Relaxed structures: LuPt on amorphous HfO2

The learned potential PET-MAD made the oxide and the electrode by melting and quenching. DFT then relaxed the atoms toward forces of 0.1 eV/Å.

A periodic stack of oxide and electrode (Hf42Lu27O84Pt27), relaxed in r2SCAN:
180
Lattice="10.5 0 0 0 10.5 0 0 0 25.8954" pbc="T T T"
Hf 3.751 5.801 0.238
Hf 5.253 0.132 0.328
O 8.672 3.098 0.285
O 1.066 2.267 0.943
O 6.792 9.187 0.907
Hf 6.721 7.108 1.087
O 10.431 7.856 1.058
O 8.869 0.769 1.486
O 0.386 4.7 1.649
O 5.268 5.885 1.635
O 3.26 4.381 1.663
O 1.689 10.121 1.678
O 2.853 6.953 1.752
O 4.453 9.523 1.84
Hf 10.206 9.699 1.939
O 5.881 1.192 2.008
O 8.378 6.545 2.295
Hf 1.814 3.382 2.496
Hf 10.341 6.405 2.489
Hf 2.905 8.78 2.813
Hf 6.538 9.736 2.99
Hf 8.893 2.057 3.062
O 6.317 7.698 3.076
O 8.614 9.075 3.145
Hf 4.02 5.702 3.333
O 0.82 8.04 3.4
Hf 4.843 1.949 3.527
O 5.301 3.968 3.527
O 10.211 0.505 3.647
O 2.82 1.939 3.554
O 0.202 2.986 3.798
O 7.633 0.887 3.98
O 8.024 3.649 4.03
O 2.373 4.728 4.065
O 4.996 0.035 4.226
O 3.708 7.504 4.248
Hf 7.974 7.304 4.317
O 9.719 5.873 4.356
O 2.212 9.864 4.528
Hf 1.226 1.131 4.934
O 7.028 9.116 5.079
Hf 6.376 4.163 5.265
Hf 8.857 10.244 5.295
O 5.64 2.24 5.4
Hf 9.713 4.041 5.375
Hf 0.962 8.452 5.404
O 4.505 5.302 5.531
O 9.434 8.253 5.488
O 7.067 6.125 5.686
O 9.69 1.982 5.827
Hf 5.787 0.093 6.104
Hf 2.721 4.131 6.089
O 0.346 10.23 6.144
O 2.162 2.211 6.333
O 0.837 4.721 6.392
O 2.12 7.229 6.444
O 8.069 3.968 6.668
Hf 4.122 7.13 6.667
O 7.675 0.409 6.782
O 4.738 9.045 6.883
Lu 8.481 2.077 7.812
Pt 4.813 1.874 7.938
Lu 7.867 5.846 7.902
Lu 1.264 6.111 8.167
Pt 3.727 4.403 8.544
Lu 2.124 1.784 8.583
Pt 9.779 7.927 8.898
Pt 10.215 0.241 9.143
Lu 4.608 9.652 9.052
Pt 10.48 3.856 9.214
Pt 3.554 7.131 9.342
Pt 6.718 7.726 9.489
Pt 7.79 3.879 10.142
Lu 5.544 2.184 10.388
Lu 1.5 8.951 10.546
Lu 5.509 5.579 10.684
Lu 8.235 9.642 10.833
Lu 9.311 6.169 10.965
Lu 2.368 3.926 11.052
Pt 2.839 1.054 11.198
Lu 10.029 2.154 11.182
Pt 5.239 10.086 11.852
Pt 3.915 7.71 12.019
Pt 7.547 1.334 12.347
Pt 7.072 7.398 12.331
Pt 10.238 8.471 12.646
Lu 7.513 4.026 12.976
Pt 10.45 4.456 12.957
Pt 4.022 4.767 13.021
Lu 4.562 2.014 13.425
Pt 1.602 2.334 13.436
Lu 1.75 6.537 13.387
Lu 2.895 9.706 13.701
Lu 10.182 0.37 13.929
Lu 6.93 9.767 14.098
Lu 8.919 6.618 14.345
Lu 5.246 6.842 14.477
Pt 7.93 1.811 15.069
Pt 5.657 3.987 15.153
Pt 10.372 8.636 15.649
Pt 2.894 1.401 15.735
Lu 10.299 3.192 15.732
Lu 3.02 4.278 15.772
Pt 4.736 9.488 15.837
Pt 0.622 5.781 15.949
Pt 7.98 4.703 16.036
Pt 2.9 7.197 16.014
Pt 7.441 8.142 16.282
Lu 5.586 1.588 16.566
Lu 8.925 0.074 16.984
Lu 2.03 9.601 17.04
Pt 0.993 1.637 17.718
Lu 9.147 6.525 17.731
Lu 5.164 7.584 17.865
O 5.657 1.64 18.693
O 8.388 0.108 19.141
O 10.375 5.331 19.386
O 5.791 8.953 19.5
Hf 4.017 2.543 19.589
Hf 0.968 3.553 19.598
O 2.926 4.335 19.649
O 7.815 6.741 19.662
O 5.077 6.482 19.775
Hf 6.514 0.269 19.9
Hf 10.23 0.442 19.92
O 9.995 2.355 20.402
O 2.322 1.992 20.49
O 1.496 9.944 20.478
O 5.239 3.821 20.703
Hf 9.246 6.043 20.845
O 9.869 8.341 20.8
O 4.613 0.821 20.941
Hf 6.362 7.619 20.932
Hf 3.927 5.476 21.051
O 7.11 1.59 21.369
O 8.549 4.243 21.443
O 2.212 6.398 21.521
Hf 1.28 8.184 21.52
Hf 2.842 0.456 21.709
O 6.98 9.541 21.764
Hf 6.758 3.474 21.926
O 0.897 3.795 21.856
O 9.736 0.454 21.997
O 4.948 7.063 22.337
O 7.925 7.094 22.313
O 3.069 9.015 22.259
Hf 9.831 2.563 22.442
O 10.419 6.421 22.5
Hf 8.992 9.013 22.67
O 3.431 4.411 22.793
Hf 6.555 0.652 23.208
Hf 1.447 5.194 23.21
O 0.538 8.91 23.185
O 5.463 2.482 23.322
O 2.542 1.336 23.497
O 6.982 4.769 23.476
O 8.019 2.36 23.571
O 9.843 4.218 23.811
Hf 4.039 8.184 23.893
Hf 8.723 6.014 23.998
O 8.121 10.249 24.043
Hf 3.685 2.945 24.215
O 5.162 9.938 24.177
O 2.567 6.761 24.448
O 0.064 1.878 24.503
O 9.132 7.919 24.455
O 2.052 4.036 24.914
Hf 6.882 3.655 25.116
O 0.197 5.955 25.095
Hf 0.669 7.997 25.077
O 2.454 9.259 25.067
Hf 8.854 1.079 25.38
O 6.673 1.41 25.378
O 4.914 4.119 25.411
O 5.069 7.252 25.407
Hf 1.74 0.624 25.556
Hf 0.104 3.798 25.696
O 7.625 5.628 25.707
O 10.385 10.084 25.718
O 3.666 1.404 25.823

A periodic stack of oxide and electrode (Hf42Lu27O84Pt27), relaxed in r2SCAN:
180
Lattice="10.5 0 0 0 10.5 0 0 0 25.5107" pbc="T T T"
O 0.719 0.796 0.166
Hf 7.519 0.091 0.347
Hf 5.268 3 0.254
O 9.331 7.925 0.278
O 4.447 1.091 0.58
O 7.108 2.026 0.633
Hf 2.39 7.309 0.819
O 0.965 5.698 0.89
O 3.702 8.921 0.948
O 3.719 3.229 1.554
O 4.051 6.468 1.629
Hf 5.474 8.189 1.569
O 9.487 3.17 1.731
O 6.9 6.661 1.666
O 9.044 10.467 1.69
O 5.999 4.073 1.874
Hf 0.156 1.382 2.023
O 6.351 10.036 2
O 2.25 0.571 2.079
O 1.298 8.445 2.125
Hf 9.759 8.202 2.29
Hf 0.145 4.715 2.54
Hf 7.548 2.979 2.633
O 9.349 6.278 2.587
Hf 4.089 1.421 2.731
Hf 4.173 4.798 2.776
O 1.006 2.887 3.166
O 6.078 1.681 3.292
O 2.141 5.289 3.254
O 8.103 8.465 3.321
O 5.648 7.941 3.565
O 0.232 0.287 3.681
Hf 7.315 6.514 3.712
Hf 7.478 10.404 3.752
O 8.584 1.639 3.927
O 8.082 4.505 3.863
Hf 1.815 9.578 3.85
O 3.686 2.981 4.05
O 3.67 10.42 4.117
O 5.454 5.385 4.182
O 0.236 7.926 4.298
O 2.926 7.917 4.543
O 0.212 4.869 4.757
Hf 1.935 3.418 4.889
Hf 1.567 6.517 5
Hf 4.684 8.648 5.196
O 6.111 10.17 5.171
O 8.814 9.885 5.345
O 8.425 6.837 5.537
Hf 9.982 1.024 5.574
O 2.833 5.024 5.828
O 1.011 9.795 5.843
O 1.421 1.868 5.947
Hf 8.879 4.643 5.867
Hf 4.905 4.813 6.228
O 5.313 7.129 6.238
O 6.957 4.698 6.297
O 9.362 2.812 6.383
Hf 9.865 8.476 6.393
Hf 5.286 0.972 6.511
O 4.879 2.879 6.725
O 0.954 7.111 6.779
O 4.054 9.833 6.874
Lu 7.089 6.657 7.351
Lu 1.999 0.334 7.548
Pt 7.254 0.549 8.039
Pt 9.892 10.453 8.525
Lu 9.189 2.745 8.602
Lu 1.66 6.52 8.736
Pt 4.778 5.581 8.773
Pt 9.402 5.723 8.85
Pt 7.923 8.552 8.907
Lu 4.868 9.275 8.909
Lu 5.698 2.886 8.99
Pt 1.129 3.691 9.379
Pt 3.493 1.396 9.742
Pt 2.055 9.171 9.951
Lu 6.954 5.873 10.484
Pt 3.872 7.209 10.603
Lu 9.997 8.179 10.646
Lu 0.883 1.074 10.688
Lu 7.63 0.421 10.788
Lu 3.275 4.321 10.842
Pt 7.84 3.163 11.133
Pt 6.29 8.502 11.201
Lu 10.149 4.81 11.489
Pt 5.236 2.441 11.816
Pt 1.722 6.77 12.04
Lu 4.329 10.333 11.962
Pt 9.848 10.051 12.629
Pt 7.431 6.241 13.112
Lu 4.651 6.75 13.269
Lu 9.199 2.009 13.386
Pt 9.894 7.291 13.44
Pt 3.663 4.043 13.493
Lu 7.368 8.993 13.604
Pt 6.485 1.138 14.032
Lu 1.623 8.973 13.964
Lu 6.372 3.924 14.073
Pt 9.261 4.571 14.314
Pt 4.451 9.309 14.514
Lu 1.395 5.528 14.6
Lu 3.499 1.7 15.115
Pt 0.772 2.714 15.432
Pt 9.055 10.421 15.467
Pt 6.356 7.381 15.709
Pt 3.588 4.579 16.099
Lu 9.175 7.637 16.112
Lu 8.694 2.561 16.476
Pt 1.356 8.096 16.487
Lu 6.357 10.209 16.518
Pt 7.781 5.211 16.716
Pt 3.325 10.106 16.928
Lu 3.925 7.24 16.972
Lu 0.631 0.366 17.355
Lu 5.565 3.778 17.694
Lu 1.602 3.992 17.862
O 9.364 1.726 18.403
O 6.834 9.98 18.707
O 1.777 2.099 18.936
O 5.205 2.014 18.99
O 4.393 7.289 19.109
Hf 3.532 0.921 19.21
Hf 8.282 5.108 19.218
Hf 7.462 1.333 19.282
O 4.965 4.629 19.591
O 0.562 10.422 19.623
O 10.202 4.087 19.709
O 2.082 5.131 19.716
O 7.3 3.451 19.814
O 7.185 6.745 19.817
Hf 5.661 8.724 19.756
Hf 0.053 1.96 20.108
O 9.827 7.013 20.15
O 4.151 9.852 20.216
Hf 3.728 5.958 20.451
Hf 0.362 8.797 20.707
O 8.874 1.139 20.911
Hf 5.398 3.063 20.875
O 6.358 1.107 21.006
Hf 0.526 5.564 20.996
O 1.863 7.361 21.058
O 3.628 2.075 21.184
Hf 8.039 7.15 21.57
O 6.403 8.579 21.637
O 9.027 5.254 21.808
O 9.188 8.876 21.798
O 4.124 4.447 21.918
O 0.898 2.136 21.953
O 4.157 7.045 22.283
O 6.601 5.711 22.444
O 1.54 4.72 22.523
O 1.009 9.457 22.529
Hf 7.622 1.169 22.555
O 6.511 2.918 22.681
Hf 2.713 2.964 22.731
Hf 2.421 7.97 23.069
O 0.337 6.942 23.164
O 8.962 2.553 23.337
Hf 7.928 4.3 23.261
Hf 4.872 5.47 23.579
O 8.01 7.721 23.604
Hf 5.715 8.77 23.563
O 3.817 9.327 23.776
O 6.5 0.133 23.879
O 2.43 1.294 23.882
Hf 0.242 1.576 23.852
Hf 9.906 8.673 23.868
O 9.123 0.092 24.122
O 4.04 3.678 24.285
Hf 0.678 5.285 24.407
O 0.82 3.333 24.535
O 2.67 6.371 24.455
O 9.09 5.295 24.67
O 5.487 7.039 24.702
O 6.505 4.684 24.795
O 1.505 8.7 24.92
Hf 7.595 6.648 25.308
Hf 2.722 0.052 25.477
O 6.737 8.752 25.494

A periodic stack of oxide and electrode (Hf42Lu27O84Pt27), relaxed in r2SCAN:
180
Lattice="10.5 0 0 0 10.5 0 0 0 24.8972" pbc="T T T"
Hf 3.322 7.058 0.146
O 0.945 0.374 0.216
Hf 6.335 9.188 0.242
Hf 2.892 10.196 0.152
Hf 1.308 4.305 0.416
O 6.197 0.635 0.576
O 7.28 5.211 0.727
O 7.508 7.627 0.656
O 10.053 5.702 0.823
O 8.077 2.38 1.207
O 10.493 3.011 1.228
O 4.688 6.252 1.423
Hf 0.493 7.466 1.438
Hf 9.924 0.953 1.492
O 2.583 8.604 1.517
O 4.968 2.651 1.567
O 2.031 6.078 1.591
Hf 8.864 4.245 1.672
O 10.107 9.235 1.731
O 3.329 0.506 1.887
O 2.657 3.718 2.023
Hf 6.544 6.69 2.214
O 5.586 8.726 2.179
Hf 6.538 1.459 2.443
O 8.171 0.17 2.553
Hf 3.473 5.482 3.03
Hf 3.402 2.121 3.082
O 0.293 0.873 3.215
O 7.561 5.076 3.183
Hf 3.891 9.31 3.2
O 10.045 4.574 3.371
O 10.466 7.264 3.428
O 7.942 7.771 3.584
Hf 9.337 9.318 3.627
O 5.088 0.797 3.704
O 3.006 7.493 3.798
O 5.343 6.14 3.87
O 4.423 3.718 4.042
O 7.167 2.545 4.119
Hf 8.945 6.106 4.372
O 2.868 0.22 4.48
O 2.148 5.235 4.618
O 1.996 2.627 4.669
Hf 6.361 4.286 4.865
O 0.61 9.116 4.987
O 9.13 0.187 5.126
Hf 0.378 4.029 5.147
Hf 1.475 7.29 5.138
O 4.788 8.9 5.123
Hf 0.952 0.624 5.28
O 8.843 4.214 5.578
O 7.242 6.15 5.652
O 10.427 6.087 5.77
Hf 8.174 1.778 5.902
Hf 3.314 3.818 5.935
Hf 5.428 7.095 5.856
Hf 4.52 0.393 5.955
O 10.328 2.248 6.053
O 4.708 5.211 6.115
O 6.551 0.509 6.17
O 4.454 2.339 6.471
O 6.816 3.499 6.704
O 2.358 7.178 6.923
O 1.617 4.115 7.028
Lu 8.146 5.248 7.546
Lu 6.972 9.642 7.826
Pt 2.259 0.451 7.908
Lu 3.473 8.537 8.147
Lu 0.489 2.598 8.218
Pt 5.888 7.065 8.41
Pt 8.758 1.058 8.49
Lu 5.769 2.824 8.484
Lu 2.059 5.677 8.606
Lu 10.487 9.524 8.905
Pt 4.825 0.251 9.203
Pt 8.465 7.672 9.434
Pt 10.111 5.425 9.634
Pt 8.418 3.36 9.727
Pt 4.61 5.064 9.907
Pt 0.56 1.208 10.614
Pt 2.878 7.396 10.598
Lu 7.511 0.831 10.905
Lu 5.57 8.383 10.899
Lu 3.234 2.684 11.012
Lu 7.455 5.575 11.031
Lu 2.563 9.921 11.125
Pt 6.034 3.162 11.494
Pt 1.869 5.055 11.594
Lu 0.141 7.269 11.647
Pt 4.892 0.572 12.023
Pt 8.288 8.805 11.951
Lu 10.199 3.488 12.148
Lu 4.399 5.55 12.757
Lu 10.109 0.1 12.924
Pt 3.993 8.364 13.308
Pt 7.927 2.036 13.376
Pt 6.643 7.185 13.362
Pt 9.259 5.666 13.734
Pt 2.617 3.432 13.816
Pt 6.869 4.539 13.833
Lu 2.872 0.524 14.072
Lu 6.267 9.842 14.169
Lu 5.255 2.481 14.255
Pt 1.363 8.674 14.262
Lu 1.417 5.858 14.45
Pt 0.481 2.054 14.743
Lu 9.079 8.089 14.827
Pt 8.745 0.329 15.338
Lu 8.949 3.62 15.762
Pt 3.861 5.22 15.895
Lu 6.508 6.133 16.152
Lu 3.662 8.102 16.184
Pt 4.376 0.323 16.371
Lu 0.678 10.344 16.459
Lu 2.753 2.601 16.588
Pt 5.862 3.415 16.81
Pt 6.763 8.785 16.844
Lu 6.987 0.99 17.235
O 9.59 4.197 17.849
O 7.296 5.874 18.082
O 1.165 1.903 18.184
O 1.118 9.513 18.314
O 3.475 7.793 18.454
O 8.245 2.063 18.587
Hf 3.875 5.445 18.722
O 1.816 5.696 18.748
O 3.085 3.496 18.784
Hf 0.819 3.902 18.791
Hf 7.768 4.09 18.983
O 9.944 7.463 18.978
Hf 4.958 9.274 19.006
Hf 7.958 7.511 19.108
O 6.154 0.553 19.235
Hf 4.695 2.202 19.177
Hf 1.338 7.689 19.286
O 3.47 0.543 19.65
Hf 1.262 0.5 19.709
O 5.508 4.172 19.726
O 5.947 7.589 19.926
Hf 8.012 1.001 20.295
O 9.973 0.864 20.427
O 8.389 5.638 20.351
O 8.096 9.241 20.487
O 0.306 3.998 20.627
O 3.801 6.022 20.722
O 1.624 9.109 20.727
O 7.578 3 20.854
O 5.034 1.953 21.191
O 1.047 6.651 21.34
O 4.574 9.295 21.251
O 1.9 1.428 21.536
Hf 5.09 7.393 21.725
Hf 3.725 0.528 21.82
Hf 5.934 3.774 21.799
Hf 9.839 5.384 21.785
O 7.452 0.644 22.254
Hf 2.631 5.27 22.371
O 3.95 3.788 22.464
Hf 8.329 9.222 22.494
O 6.043 5.723 22.615
Hf 1.071 8.359 22.555
O 10.258 9.845 22.721
O 9.222 7.293 22.778
O 3.332 7.112 22.931
O 8.55 4.705 23.131
O 6.612 8.167 23.12
O 2.307 9.938 23.09
Hf 0.747 1.196 23.246
O 0.862 4.83 23.272
O 6.121 2.944 23.691
O 4.08 1.059 23.842
O 9.521 1.894 23.807
Hf 7.604 6.238 23.874
Hf 7.575 1.531 24.091
O 2.08 2.619 24.328
O 1.311 7.64 24.448
O 8.124 10.04 24.416
Hf 4.172 2.975 24.516
O 3.196 5.019 24.454
O 4.402 8.79 24.609

A periodic stack of oxide and electrode (Hf42Lu27O84Pt27), relaxed in r2SCAN:
180
Lattice="10.5 0 0 0 10.5 0 0 0 25.9421" pbc="T T T"
O 9.47 0.605 0.101
O 9.007 8.637 0.088
O 4.815 0.66 0.178
Hf 3.217 2.072 0.27
Hf 3.438 7.544 0.438
O 1.242 1.629 0.607
Hf 7.347 7.437 0.588
O 8.817 3.166 0.851
O 9.267 6.302 0.962
O 1.731 6.572 1.079
O 7.178 10.423 1.114
O 4.199 5.823 1.273
O 5.432 8.091 1.279
O 5.635 3.146 1.481
O 3.138 9.187 1.49
O 6.844 5.566 1.554
Hf 7.348 1.963 1.744
O 2.835 3.463 1.716
O 0.679 9.738 1.793
Hf 5.136 10.074 1.847
Hf 9.159 9.652 1.964
Hf 8.879 4.807 2.213
O 3.46 1.093 2.284
Hf 2.448 5.238 2.505
O 7.864 8.146 2.521
O 0.227 4.216 2.89
O 8.78 0.818 2.954
Hf 5.404 5.707 3.089
Hf 2.188 10.264 3.125
O 5.982 1.169 3.15
O 7.907 3.236 3.153
Hf 4.274 2.865 3.267
O 4.539 9.612 3.773
O 3.56 6.445 3.896
O 8.095 5.623 3.99
O 9.76 9.006 3.961
O 0.939 1.081 4.068
O 2.565 3.917 4.333
O 5.652 4.112 4.338
O 1.068 6.528 4.281
Hf 0.633 3.049 4.445
Hf 7.854 7.744 4.478
O 5.926 7.225 4.593
O 2.22 8.982 4.729
Hf 9.188 0.396 4.923
O 4.083 1.701 4.952
Hf 7.521 3.689 5.035
O 7.486 9.773 5.044
Hf 5.598 0.532 5.145
Hf 4.15 8.101 5.135
O 9.355 2.414 5.207
Hf 0.459 8.17 5.422
Hf 2.202 5.58 5.551
O 6.89 1.953 5.976
O 9.135 7.177 5.954
O 0.61 4.35 6.065
O 4.929 9.506 6.39
O 10.314 9.943 6.364
O 3.537 6.777 6.602
O 8.172 4.377 6.817
O 1.01 6.816 6.902
Hf 9.724 5.635 7.176
Lu 7.733 2.522 8.039
Lu 4.935 9.41 8.533
Lu 0.081 10.387 8.456
Lu 2.465 6.923 8.57
Pt 9.226 6.875 9.398
Pt 10.342 2.403 9.528
Lu 6.423 6.331 9.553
Pt 2.432 9.566 9.601
Pt 6.062 1.028 9.729
Lu 3.213 1.831 9.748
Pt 7.44 9.023 9.846
Pt 1.697 4.436 9.925
Pt 6.291 3.666 10.1
Lu 9.069 4.524 10.658
Pt 4.114 7.431 10.723
Pt 10.184 8.942 10.724
Lu 8.69 0.8 11.236
Lu 4.087 4.662 11.643
Lu 1.317 6.798 11.664
Lu 5.334 9.817 11.804
Lu 8.171 7.583 12.184
Lu 1.647 10.173 12.213
Pt 3.594 1.67 12.444
Pt 6.444 2.186 12.362
Pt 6.813 5.115 12.382
Lu 1.083 3.171 12.499
Pt 9.999 5.461 13.157
Pt 4.02 6.765 13.486
Pt 7.524 10.106 13.52
Pt 10.105 1.103 13.788
Lu 8.287 3.317 14.111
Pt 3.158 3.532 14.459
Pt 2.265 8.655 14.501
Lu 9.983 8.881 14.588
Lu 5.473 1.262 14.742
Pt 7.973 6.089 14.783
Lu 6.109 8.143 14.882
Lu 1.679 5.955 14.972
Lu 5.427 4.924 15.128
Lu 2.131 0.904 15.167
Pt 0.424 3.427 15.435
Pt 4.255 9.66 16.252
Pt 6.923 2.739 16.492
Pt 7.127 10.228 16.547
Lu 9.449 1.345 16.612
Pt 3.881 6.673 16.742
Pt 8.388 7.818 16.711
Lu 8.965 5.014 17.214
Lu 2.732 3.747 17.335
Lu 2.089 8.693 17.703
Pt 2.138 1.103 17.84
Pt 1.08 5.891 17.859
Lu 6.112 7.995 18.185
Lu 5.215 0.823 18.29
O 9.171 1.597 18.667
O 8.072 4.501 19.161
O 0.567 9.026 19.234
O 3.541 4.115 19.397
Hf 3.707 6.207 19.489
O 3.441 8.266 19.527
Hf 0.19 0.436 19.57
O 6.014 2.393 19.665
O 5.791 6.355 19.726
Hf 8.031 2.644 19.936
O 6.142 9.363 19.935
Hf 0.229 7.245 20.237
O 8.628 7.667 20.236
O 4.048 0.685 20.291
Hf 4.226 2.707 20.637
O 8.977 10.458 20.637
Hf 0.99 4.15 20.688
O 2.003 5.944 20.672
Hf 7.6 5.882 20.652
O 9.907 2.764 20.921
Hf 4.32 9.32 20.999
O 9.79 5.522 21.089
O 0.887 0.71 21.445
Hf 7.625 9.107 21.364
O 2.432 2.893 21.663
O 7.559 1.766 21.804
O 0.864 8.055 21.904
O 7.628 4.389 22.038
O 4.035 7.386 22.083
O 4.822 3.877 22.191
O 7.067 7.207 22.163
Hf 9.529 1.12 22.351
O 5.764 9.401 22.53
O 3.056 9.805 22.602
O 0.935 4.479 22.664
Hf 2.22 1.194 22.94
O 4.42 1.504 22.99
Hf 6.359 2.756 23.122
Hf 9.516 4.768 23.109
Hf 2.33 7.841 23.149
O 8.586 9.903 23.081
Hf 3.032 4.363 23.549
Hf 5.652 7.304 23.592
O 9.286 2.7 23.697
O 0.402 0.712 23.943
O 9.56 6.56 23.872
O 4.593 5.676 24.221
O 2.12 6.108 24.241
Hf 4.807 10.378 24.183
O 6.617 1.006 24.288
O 1.984 2.773 24.37
O 4.046 8.361 24.596
O 6.899 3.674 24.724
O 2.771 0.354 24.88
O 6.535 8.791 24.917
O 6.783 6.297 25.025
O 1.341 8.388 25.003
Hf 7.952 10.179 24.953
O 4.16 3.473 25.097
O 0.02 4.566 25.2
Hf 10.311 2.621 25.455
Hf 0.211 6.563 25.477
Hf 0.96 10.254 25.709
Hf 5.657 4.7 25.817

A periodic stack of oxide and electrode (Hf42Lu27O84Pt27), relaxed in r2SCAN:
180
Lattice="10.5 0 0 0 10.5 0 0 0 26.4613" pbc="T T T"
Hf 6.027 3.799 -0.001
Hf 1.049 1.251 0.296
Hf 2.187 4.592 0.278
Hf 7.837 0.901 0.575
O 7.789 4.915 0.601
Hf 0.03 8.314 0.795
O 9.574 1.975 0.877
O 6.104 2.025 1.123
O 0.097 4.651 1.202
O 9.049 9.661 1.166
O 1.272 9.976 1.274
O 1.671 7.521 1.709
O 4.066 9.463 1.748
O 7.062 7.221 1.766
O 5.635 4.599 1.889
O 6.802 10.083 1.866
O 1.387 2.262 2.122
O 2.463 5.165 2.109
O 9.817 7.498 2.542
Hf 9.985 3.233 2.658
O 7.895 3.203 2.811
Hf 7.439 5.352 2.76
Hf 8.141 8.625 2.85
O 4.034 1.432 2.899
Hf 2.356 9.104 2.876
Hf 5.535 2.93 3.013
Hf 0.918 6.075 3.106
Hf 5.334 10.385 3.188
O 9.418 5.114 3.454
Hf 2.358 2.278 3.886
O 1.605 0.2 3.966
O 6.39 1.419 4.15
O 9.612 1.817 4.064
O 1.126 3.984 4.085
O 7.708 6.825 4.231
O 3.994 9.266 4.227
O 1.726 7.705 4.272
O 4.051 3.405 4.354
O 6.58 9.148 4.382
O 9.246 9.471 4.421
O 6.574 4.295 4.46
O 4.732 6.212 4.957
Hf 7.846 2.548 5.119
Hf 0.051 0.471 5.227
O 0.38 6.062 5.462
Hf 4.893 8.022 5.519
Hf 8.876 5.91 5.593
O 1.253 2.06 5.777
O 9.277 3.875 5.856
Hf 4.948 4.493 5.897
Hf 7.886 9.418 5.975
O 8.526 0.819 6.198
Hf 0.922 4.09 6.295
Hf 1.271 7.813 6.375
O 6.466 3.077 6.649
O 2.962 4.014 6.572
O 8.791 7.732 6.616
O 3.224 8.233 6.636
O 0.581 9.702 6.826
O 6.239 8.624 6.912
Lu 7.194 7.154 8.267
Lu 3.26 3.013 8.451
Pt 9.196 5.171 8.47
Pt 5.031 5.502 8.513
Pt 1.158 6.242 8.506
Lu 7.137 3.466 8.643
Lu 3.729 7.945 8.709
Lu 0.706 0.189 8.9
Pt 8.265 0.521 9.362
Pt 0.7 3.42 9.393
Pt 3.511 0.314 9.454
Pt 5.979 8.778 10.279
Pt 1.349 8.217 10.38
Pt 4.845 3.844 10.649
Lu 2.56 5.474 10.812
Lu 5.806 1.201 10.898
Lu 9.058 8.877 10.933
Lu 9.453 5.104 11.341
Lu 2.316 2.085 11.367
Lu 9.24 1.668 11.65
Lu 6.063 6.417 11.668
Lu 3.618 9.219 11.848
Pt 7.138 3.608 12.064
Pt 0.823 10.305 12.395
Pt 7.17 10.027 12.592
Pt 8.399 7.263 13.076
Lu 0.854 7.407 13.097
Pt 1.416 4.628 13.163
Pt 3.853 1.087 13.531
Lu 4.401 4.042 13.469
Pt 3.737 6.939 13.493
Pt 9.5 3.568 13.763
Lu 6.507 1.466 14.47
Lu 1.211 2.067 14.55
Lu 9.323 9.759 14.473
Lu 5.986 8.446 14.641
Pt 7.106 4.038 14.869
Lu 2.692 9.535 15.104
Lu 8.999 5.999 15.441
Lu 2.166 5.601 15.811
Pt 3.795 3 15.852
Pt 0.485 7.922 15.904
Pt 4.851 0.266 16.355
Pt 4.163 7.457 16.445
Pt 0.197 0.502 16.593
Pt 7.604 10.44 16.654
Lu 5.605 5.048 16.916
Lu 8.704 2.61 16.985
Pt 0.847 3.445 17.06
Pt 7.084 7.599 17.064
Lu 2.691 1.456 17.807
Pt 2.142 9.2 17.783
Lu 9.521 8.836 18.109
Lu 5.006 9.063 18.655
O 6.453 4.816 18.867
O 8.762 3.37 19.201
Hf 0.123 3.885 19.556
Hf 6.987 6.637 19.648
O 0.198 5.766 19.86
O 2.768 1.443 19.958
O 8.73 7.699 19.965
O 5.16 7.269 20.088
O 6.473 9.779 20.076
O 10.241 9.682 20.214
Hf 1.886 10.04 20.297
O 7.272 1.513 20.416
Hf 7.006 3.493 20.374
O 5.034 2.854 20.594
O 1.948 8.036 20.812
O 3.959 9.656 20.776
Hf 0.014 7.376 21.01
Hf 8.276 10.186 21.047
Hf 5.383 0.819 21.096
O 0.855 2.854 21.224
O 7.162 5.468 21.318
Hf 3.041 2.937 21.41
O 2.848 4.911 21.633
Hf 3.936 7.705 21.601
O 1.578 0.145 22.307
O 7.738 8.873 22.332
O 7.357 3.315 22.422
O 9.208 0.985 22.456
O 4.059 1.588 22.586
O 0.11 5.98 22.552
O 6.597 0.587 22.684
O 4.983 6.183 22.918
O 10.405 8.411 22.861
Hf 0.469 1.771 23.055
O 4.886 8.661 23.144
O 2.579 7.3 23.211
Hf 6.591 4.999 23.314
Hf 1.85 5.315 23.357
O 2.26 3.107 23.48
Hf 7.843 1.922 23.799
Hf 1.453 9.244 23.863
Hf 6.643 9.395 23.938
O 9.669 2.856 24.153
O 5.661 3.335 24.31
Hf 9.694 6.975 24.268
O 8.263 5.319 24.419
Hf 3.978 2.163 24.586
Hf 4.285 7.13 24.617
O 7.841 7.867 24.576
O 0.722 0.492 24.743
O 5.222 0.565 24.968
O 0.411 5.344 24.97
O 7.824 0.224 25.137
O 2.942 5.707 25.161
O 3.055 8.818 25.19
O 0.482 8.24 25.274
O 5.778 5.733 25.394
O 7.72 2.755 25.723
O 5.617 8.381 25.743
Hf 9.545 4.095 25.881
O 1.083 3.087 25.957
O 2.982 1.033 26.056
O 3.929 3.502 26.28
Hf 7.276 6.856 26.264
Hf 4.215 9.928 26.278
O 9.289 6.88 26.373
